Relaxed structures from a DFT study of the Al vacancy at the threading screw (c-type) dislocation in AlN (P63mc)

They can include metastable forms and reference structures, such as a clean host or a free molecule. Learned potentials proposed many of the starting structures, and made any amorphous part.

The defect in the dipole's cell (Al335N336, charge -2, net moment 1 μB), relaxed in r2SCAN:
671
Lattice="17.0646 -18.8737 2.4891 20.2065 18.8737 -2.4891 0 0 9.9566" pbc="T T T"
N 26.636 11.663 -1.397
N 17.362 11.698 -1.34
N 15.813 14.374 -1.34
N 20.45 11.698 -1.203
N 23.547 11.685 -1.222
N 18.892 14.418 -1.103
Al 14.231 9.907 -1.042
N 21.996 14.402 -1.038
Al 26.67 9.862 -0.854
Al 15.801 7.233 -0.842
Al 17.343 9.906 -0.777
Al 15.779 12.585 -0.848
N 20.435 17.112 -0.786
Al 18.897 7.198 -0.657
Al 25.124 7.169 -0.734
Al 20.448 9.892 -0.654
Al 23.561 9.878 -0.68
Al 25.114 12.568 -0.656
Al 17.346 4.506 -0.577
Al 22.009 7.186 -0.619
Al 18.886 12.599 -0.628
Al 22.001 12.583 -0.566
Al 20.455 4.496 -0.475
Al 23.58 4.48 -0.517
Al 17.312 15.291 -0.527
Al 20.438 15.281 -0.385
Al 22.022 1.801 -0.233
N 34.389 1.817 -0.223
N 4.919 4.51 -0.095
Al 14.106 -0.941 0.147
Al 1.803 0.884 0.106
Al 4.907 0.883 0.115
N 31.23 1.838 0.081
N 7.993 4.614 0.113
Al 26.645 -0.945 0.22
Al 35.961 0.88 0.154
N 9.366 2.066 0.194
N 32.82 4.495 0.244
Al 7.969 0.927 0.28
Al 32.799 0.914 0.3
N 9.6 7.225 0.392
Al 25.098 -3.585 0.493
Al 6.467 3.597 0.498
N 11.16 9.913 0.524
N 11.047 -4.51 0.606
N 29.795 -4.514 0.626
Al 29.69 -1.241 0.636
N 11.169 4.527 0.572
Al 11.08 1.325 0.653
N 29.727 4.476 0.736
N 12.715 7.223 0.74
Al 12.663 -3.541 0.801
Al 7.99 6.354 0.806
Al 26.626 -6.3 0.858
Al 28.134 -3.689 0.877
N 31.434 -1.885 0.933
Al 9.483 3.755 0.892
N 28.192 7.173 0.904
N 14.262 9.919 0.86
N 12.87 1.935 0.992
Al 31.321 3.483 0.967
N 26.634 9.861 1.047
N 7.958 -4.514 1.084
N 14.28 4.552 1.065
N 15.819 7.222 1.059
N 17.359 9.918 1.124
N 15.802 12.634 1.052
Al 11.128 -6.291 1.187
Al 29.743 -6.276 1.244
N 26.636 4.467 1.151
Al 11.125 6.318 1.151
N 18.902 7.191 1.245
N 25.091 7.172 1.165
N 20.45 9.898 1.247
N 23.545 9.887 1.222
N 25.09 12.585 1.247
Al 9.573 -9.006 1.34
N 28.203 1.724 1.28
N 17.348 4.479 1.323
Al 29.783 6.257 1.312
N 21.998 7.182 1.283
Al 12.677 9.016 1.298
N 18.902 12.617 1.273
N 21.997 12.599 1.335
N 4.89 -4.487 1.37
N 9.435 -1.799 1.381
N 20.446 4.475 1.427
N 23.549 4.469 1.386
N 17.348 15.326 1.368
Al 31.289 -3.58 1.538
N 15.776 1.746 1.536
Al 12.691 3.661 1.519
Al 28.224 8.963 1.488
Al 14.221 11.715 1.451
N 20.446 15.306 1.515
Al 8.008 -6.32 1.576
Al 9.536 -3.656 1.575
N 6.394 -1.783 1.559
N 34.363 -1.732 1.622
N 18.884 1.769 1.649
N 25.081 1.766 1.581
Al 28.219 3.581 1.606
Al 14.235 6.344 1.55
Al 15.783 9.019 1.605
N 3.335 -1.771 1.689
N 21.992 1.769 1.669
Al 26.669 6.275 1.659
Al 25.106 8.968 1.733
Al 26.651 11.638 1.687
Al 17.325 11.712 1.738
Al 15.744 14.427 1.723
Al 17.331 6.301 1.797
Al 18.886 8.999 1.793
Al 21.997 8.987 1.839
Al 6.459 -3.617 1.944
Al 15.768 3.602 1.881
Al 20.442 6.294 1.907
Al 23.556 6.285 1.867
Al 20.437 11.692 1.872
Al 23.551 11.677 1.855
N 17.307 -0.934 1.963
N 20.431 -0.924 1.963
N 23.538 -0.931 1.997
N 1.796 0.925 2.008
N 4.907 0.927 2.022
N 35.945 0.935 2.049
Al 25.115 3.596 1.973
Al 18.871 14.396 1.975
Al 21.993 14.379 2.038
Al 3.348 -3.603 2.093
N 14.099 -0.999 2.063
N 26.602 -0.956 2.094
Al 10.635 -0.607 2.148
Al 14.147 0.924 2.133
Al 18.882 3.601 2.057
Al 21.998 3.597 2.084
N 18.874 -3.614 2.242
Al 32.711 -0.944 2.239
N 7.981 0.934 2.151
N 32.749 0.971 2.217
N 18.869 -14.377 2.347
N 21.99 -3.611 2.259
Al 7.86 -0.904 2.258
Al 29.324 0.75 2.285
Al 17.315 0.908 2.307
Al 23.539 0.907 2.347
Al 26.566 0.881 2.258
Al 20.428 17.074 2.286
N 15.745 -14.377 2.448
N 20.43 -6.294 2.429
N 15.754 -3.63 2.364
N 25.104 -3.62 2.397
N 29.578 -0.96 2.4
Al 1.784 -0.91 2.392
Al 4.881 -0.916 2.366
Al 35.927 -0.907 2.377
Al 20.433 0.91 2.352
N 6.477 3.623 2.403
N 17.313 -11.692 2.527
N 20.427 -11.678 2.491
N 18.873 -8.992 2.52
N 21.981 -8.973 2.548
N 17.318 -6.307 2.484
N 23.547 -6.295 2.519
N 23.525 -11.638 2.606
N 15.762 -9.012 2.638
Al 18.872 -1.781 2.643
N 11.081 1.109 2.625
N 14.193 -11.692 2.712
N 25.103 -8.977 2.721
N 14.208 -6.35 2.687
N 12.634 -3.702 2.702
N 28.196 -3.668 2.74
Al 15.74 -1.775 2.693
Al 21.986 -1.78 2.663
Al 3.355 1.781 2.693
N 8.025 6.347 2.705
N 26.656 -6.304 2.758
Al 25.083 -1.782 2.769
Al 6.455 1.782 2.795
Al 34.373 1.756 2.807
N 9.557 3.726 2.759
Al 17.317 -15.298 2.894
Al 20.426 -15.295 2.87
N 12.641 -9.006 2.899
Al 20.433 -4.474 2.898
N 31.274 3.614 2.886
Al 18.877 -12.599 3.044
N 11.077 -11.693 3.025
Al 17.327 -4.482 2.95
Al 23.541 -4.474 2.979
Al 4.911 4.487 2.98
Al 14.208 -15.302 3.069
Al 21.977 -12.583 3.086
Al 20.43 -9.885 3.108
Al 18.883 -7.184 3.065
Al 21.981 -7.169 3.087
N 11.085 -6.321 3.087
N 29.785 -6.252 3.143
Al 28.155 -1.827 3.057
Al 9.529 1.89 3.122
N 11.162 6.308 3.053
Al 15.771 -12.604 3.153
Al 17.333 -9.903 3.15
Al 23.522 -9.858 3.216
N 9.534 -9.004 3.239
Al 15.788 -7.212 3.192
Al 14.238 -4.541 3.161
Al 26.629 -4.492 3.244
Al 12.697 -1.957 3.246
Al 7.979 4.543 3.232
N 29.736 6.276 3.212
N 12.714 8.996 3.198
Al 14.227 -9.906 3.338
Al 25.083 -7.176 3.258
Al 32.875 4.493 3.3
N 14.265 11.698 3.347
Al 12.666 -12.61 3.407
N 9.425 -3.771 3.432
N 12.685 3.563 3.414
N 14.256 6.293 3.444
N 28.193 8.971 3.39
Al 26.64 -9.858 3.46
Al 12.68 -7.214 3.483
N 7.952 -6.348 3.478
N 31.316 -3.449 3.467
Al 31.33 1.887 3.496
N 28.099 3.655 3.495
Al 9.57 7.214 3.463
N 15.809 8.995 3.504
Al 11.122 -9.912 3.644
Al 28.195 -7.159 3.558
N 26.621 6.299 3.563
N 25.085 8.979 3.635
Al 11.129 9.916 3.601
N 17.355 11.703 3.637
N 26.637 11.661 3.59
N 15.811 14.415 3.616
Al 11.108 -4.532 3.679
Al 29.725 -4.445 3.705
N 10.957 -1.362 3.729
Al 11.091 4.522 3.669
N 17.35 6.278 3.697
N 18.9 8.988 3.694
N 21.995 8.985 3.741
N 15.793 3.566 3.773
Al 29.751 4.483 3.797
N 20.444 6.278 3.808
N 23.537 6.275 3.77
Al 12.669 7.211 3.828
N 20.449 11.698 3.775
N 23.547 11.693 3.757
Al 9.568 -7.22 3.856
N 6.427 -3.59 3.855
N 29.617 1.221 3.946
N 25.076 3.574 3.88
Al 14.226 9.912 3.937
N 18.899 14.412 3.877
N 22.004 14.405 3.941
N 3.336 -3.577 3.993
N 14.148 0.854 4.04
N 18.89 3.576 3.956
N 21.986 3.575 3.985
Al 28.223 7.181 3.978
N 7.887 -0.875 4.102
N 26.582 0.88 4.129
Al 12.435 1.749 4.116
Al 14.204 4.499 4.114
Al 15.777 7.207 4.135
Al 26.666 9.865 4.129
Al 15.776 12.612 4.118
Al 7.966 -4.609 4.211
Al 9.298 -2.056 4.178
N 32.791 -0.844 4.158
N 17.317 0.877 4.201
N 23.528 0.879 4.248
Al 25.102 7.196 4.248
Al 17.333 9.904 4.198
N 20.46 17.113 4.189
N 1.786 -0.879 4.292
N 4.874 -0.884 4.267
N 35.947 -0.868 4.269
N 20.433 0.882 4.252
Al 26.636 4.545 4.256
Al 18.883 7.196 4.32
Al 20.442 9.893 4.324
Al 23.554 9.888 4.3
Al 25.117 12.576 4.323
Al 4.897 -4.509 4.446
Al 28.028 1.99 4.37
Al 17.313 4.496 4.397
Al 21.996 7.192 4.36
Al 18.886 12.596 4.352
Al 22.001 12.586 4.413
Al 17.327 15.295 4.448
N 18.904 -1.812 4.542
Al 31.195 -1.768 4.473
Al 20.435 4.498 4.503
Al 23.547 4.496 4.465
N 15.823 -1.835 4.585
N 22.013 -1.806 4.564
N 3.372 1.81 4.593
Al 15.702 1.799 4.564
Al 20.446 15.282 4.592
Al 6.433 -1.816 4.701
N 25.142 -1.8 4.67
Al 34.348 -1.787 4.657
N 6.501 1.813 4.696
Al 18.864 1.807 4.72
Al 25.085 1.803 4.692
N 34.428 1.828 4.704
N 17.31 -15.263 4.794
N 20.427 -15.261 4.771
N 20.449 -4.495 4.799
Al 3.338 -1.81 4.774
Al 21.986 1.806 4.751
N 18.877 -12.579 4.945
N 17.337 -4.513 4.851
N 23.574 -4.49 4.881
N 28.296 -1.837 4.894
N 4.933 4.504 4.883
N 14.187 -15.264 4.964
N 21.989 -12.566 4.988
N 20.439 -9.881 5.01
N 18.888 -7.196 4.966
N 22.002 -7.178 4.989
Al 17.353 -0.884 5.035
Al 20.451 -0.883 5.041
N 9.637 1.886 4.983
N 15.758 -12.584 5.053
N 17.329 -9.902 5.051
N 23.548 -9.859 5.117
N 15.788 -7.239 5.092
N 14.272 -4.629 5.056
N 26.702 -4.495 5.137
N 12.93 -2.098 5.07
Al 23.569 -0.881 5.081
Al 1.813 0.884 5.085
Al 4.928 0.88 5.1
Al 35.982 0.884 5.12
N 8.04 4.542 5.123
Al 17.304 -17.095 5.196
N 14.206 -9.898 5.239
N 25.121 -7.181 5.157
Al 14.309 -0.936 5.166
Al 26.75 -0.904 5.178
Al 8.099 0.915 5.221
N 32.86 4.546 5.199
N 12.642 -12.575 5.304
Al 18.893 -3.578 5.321
Al 22.003 -3.573 5.337
Al 32.95 0.917 5.335
Al 18.872 -14.398 5.424
N 26.672 -9.866 5.359
N 12.649 -7.222 5.387
Al 15.793 -3.597 5.433
N 31.447 1.932 5.354
N 9.608 7.217 5.362
Al 15.762 -14.406 5.524
N 11.09 -9.907 5.545
N 28.241 -7.178 5.456
Al 20.439 -6.272 5.507
Al 25.119 -3.563 5.481
Al 6.478 3.584 5.489
N 11.159 9.909 5.501
Al 17.329 -11.703 5.604
Al 20.428 -11.686 5.568
Al 18.884 -8.987 5.597
Al 21.981 -8.966 5.628
Al 17.34 -6.29 5.558
Al 23.547 -6.264 5.599
N 11.097 -4.523 5.571
N 29.826 -4.471 5.596
Al 11.219 -1.463 5.569
N 11.174 4.526 5.562
Al 23.517 -11.655 5.691
Al 15.791 -9.014 5.718
N 29.725 4.497 5.688
N 12.71 7.213 5.726
Al 14.225 -11.698 5.786
Al 25.089 -8.963 5.8
N 9.539 -7.214 5.758
Al 14.266 -6.354 5.781
Al 26.654 -6.258 5.836
Al 12.801 -3.768 5.831
Al 28.231 -3.483 5.806
Al 9.568 3.565 5.815
Al 8.018 6.314 5.779
N 14.262 9.912 5.837
Al 29.827 0.957 5.907
N 28.192 7.19 5.879
Al 12.676 -9.007 5.978
N 9.407 -1.953 5.999
Al 31.375 3.654 5.986
N 14.28 4.509 5.998
N 15.815 7.209 6.031
N 26.647 9.888 6.028
N 15.82 12.609 6.021
Al 11.121 -11.701 6.109
N 7.974 -4.553 6.114
N 12.704 1.777 6.092
Al 11.119 6.303 6.143
N 25.096 7.184 6.15
N 17.362 9.906 6.099
Al 11.132 -6.305 6.159
Al 29.744 -6.24 6.216
N 28.156 1.83 6.203
N 26.652 4.489 6.162
N 18.904 7.19 6.222
N 20.454 9.897 6.226
N 23.55 9.893 6.201
N 25.103 12.599 6.222
Al 9.575 -9.005 6.316
N 4.9 -4.475 6.348
N 31.365 -1.698 6.319
N 17.35 4.484 6.301
Al 29.78 6.275 6.284
N 22.002 7.182 6.262
Al 12.677 9.009 6.276
N 18.909 12.611 6.253
N 22.005 12.601 6.314
Al 12.69 3.627 6.434
N 20.452 4.475 6.405
N 23.557 4.466 6.366
Al 14.228 11.707 6.419
N 17.363 15.321 6.355
N 15.814 1.778 6.47
Al 14.233 6.313 6.507
Al 28.229 8.979 6.468
N 20.461 15.305 6.491
Al 8.016 -6.344 6.58
Al 9.559 -3.654 6.551
Al 31.29 -3.532 6.557
N 6.493 -1.753 6.599
N 34.447 -1.747 6.553
N 25.134 1.746 6.592
N 18.9 1.772 6.622
Al 28.248 3.605 6.642
Al 15.783 9.009 6.578
N 3.366 -1.768 6.675
N 22.012 1.767 6.653
Al 26.675 6.293 6.654
Al 25.115 8.983 6.714
Al 17.335 11.696 6.714
Al 26.677 11.678 6.664
Al 15.782 14.378 6.717
Al 17.334 6.303 6.774
Al 23.562 6.285 6.847
Al 18.89 8.995 6.771
Al 22.003 8.988 6.817
Al 23.563 11.684 6.833
Al 6.479 -3.608 6.927
N 17.36 -0.932 6.94
N 20.46 -0.924 6.943
Al 15.775 3.611 6.86
Al 20.446 6.294 6.885
Al 20.446 11.691 6.851
N 14.329 -0.949 7.028
N 23.583 -0.929 6.979
Al 11.513 0.825 7.041
N 1.82 0.927 6.986
N 4.941 0.93 6.996
N 35.986 0.939 7.023
Al 18.889 3.603 7.033
Al 25.13 3.589 6.954
Al 18.886 14.392 6.951
Al 22.008 14.381 7.016
N 17.322 -17.061 7.096
Al 3.36 -3.6 7.076
N 26.767 -0.951 7.087
Al 14.331 0.884 7.134
N 8.133 0.957 7.141
Al 22.007 3.597 7.066
N 18.891 -3.614 7.222
N 22.008 -3.609 7.237
Al 8.159 -0.962 7.209
Al 32.909 -0.886 7.198
Al 26.747 0.92 7.236
N 32.939 0.96 7.188
N 18.876 -14.377 7.325
N 15.779 -3.629 7.339
Al 4.939 -0.911 7.34
N 11.368 -0.897 7.265
Al 17.345 0.911 7.279
Al 20.452 0.91 7.33
Al 23.578 0.908 7.332
Al 20.46 17.071 7.269
N 15.754 -14.374 7.426
N 20.439 -6.296 7.408
N 25.132 -3.604 7.377
Al 1.811 -0.908 7.37
Al 35.968 -0.904 7.362
N 6.492 3.617 7.387
N 17.318 -11.69 7.505
N 20.434 -11.68 7.47
N 18.878 -8.993 7.499
N 21.99 -8.977 7.527
N 17.326 -6.309 7.46
N 23.558 -6.288 7.498
N 23.543 -11.657 7.589
N 15.767 -9.005 7.619
Al 18.903 -1.78 7.626
Al 22.017 -1.778 7.64
N 14.203 -11.673 7.688
N 25.111 -8.973 7.699
N 14.221 -6.331 7.681
N 26.679 -6.281 7.73
N 12.69 -3.69 7.684
N 28.281 -3.566 7.706
Al 15.817 -1.785 7.713
Al 25.159 -1.76 7.72
Al 3.379 1.78 7.668
Al 6.51 1.762 7.738
N 9.594 3.71 7.714
N 8.035 6.353 7.672
Al 20.435 -15.295 7.848
Al 34.446 1.774 7.835
N 31.295 3.602 7.846
Al 17.325 -15.297 7.873
N 12.642 -8.99 7.879
Al 17.341 -4.487 7.926
Al 20.447 -4.475 7.876
N 29.787 0.671 7.932
Al 14.22 -15.294 8.044
Al 18.882 -12.598 8.023
N 11.085 -11.68 8.01
Al 18.889 -7.185 8.043
Al 23.562 -4.464 7.957
Al 12.742 -1.822 7.955
Al 4.921 4.48 7.961
N 11.165 6.316 8.044
Al 15.776 -12.598 8.129
Al 21.985 -12.588 8.067
Al 17.336 -9.9 8.13
Al 20.435 -9.886 8.087
Al 21.991 -7.17 8.065
N 11.084 -6.271 8.061
N 29.781 -6.263 8.118
Al 28.305 -1.737 8.122
Al 23.534 -9.867 8.193
N 9.539 -8.98 8.218
Al 15.795 -7.205 8.178
Al 25.099 -7.164 8.228
Al 14.259 -4.515 8.182
Al 26.683 -4.451 8.178
Al 31.365 1.741 8.187
Al 8.001 4.552 8.171
N 29.742 6.248 8.187
N 12.715 9.001 8.176
Al 14.23 -9.892 8.319
Al 9.524 1.981 8.31
N 12.834 3.743 8.315
Al 32.881 4.466 8.305
N 14.268 11.688 8.32
Al 12.686 -12.58 8.393
Al 26.641 -9.867 8.436
N 31.365 -3.6 8.428
N 14.295 6.343 8.409
Al 9.572 7.212 8.446
N 28.196 8.959 8.368
Al 12.678 -7.192 8.458
Al 28.195 -7.164 8.536
N 7.998 -6.275 8.474
N 9.566 -3.477 8.468
N 28.233 3.487 8.539
N 15.821 9.008 8.479
Al 11.124 -9.897 8.625
Al 11.152 4.513 8.628
N 26.654 6.246 8.551
N 25.095 8.964 8.613
Al 11.127 9.906 8.58
Al 11.163 -4.469 8.665
Al 29.749 -4.471 8.688
N 29.842 -0.691 8.674
N 11.273 1.442 8.678
N 17.364 6.286 8.678
N 23.551 6.262 8.746
N 18.908 8.988 8.673
N 22 8.98 8.718
Al 9.585 -7.193 8.848
N 6.454 -3.567 8.818
N 25.112 3.548 8.847
N 15.825 3.581 8.771
Al 29.815 4.454 8.799
N 20.455 6.276 8.786
Al 12.683 7.219 8.796
N 18.912 3.576 8.933
N 3.355 -3.575 8.975
Al 31.463 -1.822 9.039
N 14.331 0.868 8.988
N 22.008 3.571 8.964
Al 28.236 7.163 8.962
N 8.109 -0.862 9.139
N 32.982 -0.812 9.068
N 26.747 0.834 9.142
Al 12.934 2.058 9.131
Al 14.282 4.598 9.119
Al 8.053 -4.481 9.157
N 4.929 -0.875 9.233
N 17.368 0.877 9.179
N 20.461 0.881 9.23
N 23.58 0.874 9.228
Al 26.709 4.45 9.219
N 1.813 -0.88 9.269
N 35.989 -0.873 9.263
Al 28.465 1.666 9.271
Al 4.927 -4.496 9.423
Al 9.741 -1.738 9.449
N 18.876 -1.809 9.527
N 21.997 -1.808 9.54
Al 6.526 -1.801 9.615
N 15.738 -1.815 9.616
N 25.104 -1.825 9.617
N 3.357 1.81 9.569
N 6.452 1.824 9.638
Al 15.801 1.803 9.594
Al 25.185 1.78 9.635
N 20.437 -15.261 9.749
Al 3.377 -1.805 9.742
Al 34.402 -1.786 9.674
Al 18.9 1.807 9.703
N 17.322 -15.259 9.773
N 17.311 -4.505 9.829
N 20.436 -4.495 9.777
N 12.563 -1.904 9.811
N 14.208 -15.259 9.944
N 18.878 -12.576 9.923
N 18.877 -7.192 9.945
N 23.555 -4.498 9.857
N 15.762 -12.577 10.029
N 21.992 -12.571 9.968
N 17.322 -9.892 10.03
N 20.435 -9.881 9.988
N 21.992 -7.181 9.965
N 28.119 -2.027 9.994
Al 17.313 -0.882 10.023
Al 20.437 -0.885 10.018
Al 23.553 -0.888 10.05
N 23.543 -9.864 10.091
N 15.763 -7.21 10.076
N 25.105 -7.2 10.129
N 26.651 -4.561 10.079
N 14.188 -4.533 10.075
Al 17.33 -17.092 10.177
N 14.201 -9.895 10.219
N 12.648 -12.591 10.292
N 26.67 -9.871 10.338
Al 18.877 -3.577 10.298
Al 21.99 -3.575 10.314
Al 18.881 -14.396 10.402
N 12.632 -7.21 10.356
N 28.231 -7.191 10.438
Al 15.764 -3.584 10.424
Al 15.773 -14.396 10.502
Al 20.43 -11.687 10.546
N 11.088 -9.909 10.524
Al 17.328 -6.282 10.54
Al 20.431 -6.272 10.484
Al 17.329 -11.696 10.582
Al 18.88 -8.983 10.576
Al 21.977 -8.968 10.604
Al 23.537 -6.272 10.573
Al 23.52 -11.659 10.663
Al 15.78 -8.998 10.697
N 9.537 -7.211 10.745
Al 14.225 -11.699 10.769
Al 25.081 -8.976 10.776
Al 14.226 -6.303 10.752
Al 12.672 -8.999 10.955
Al 11.123 -11.708 11.083
N 17.307 -17.063 12.078
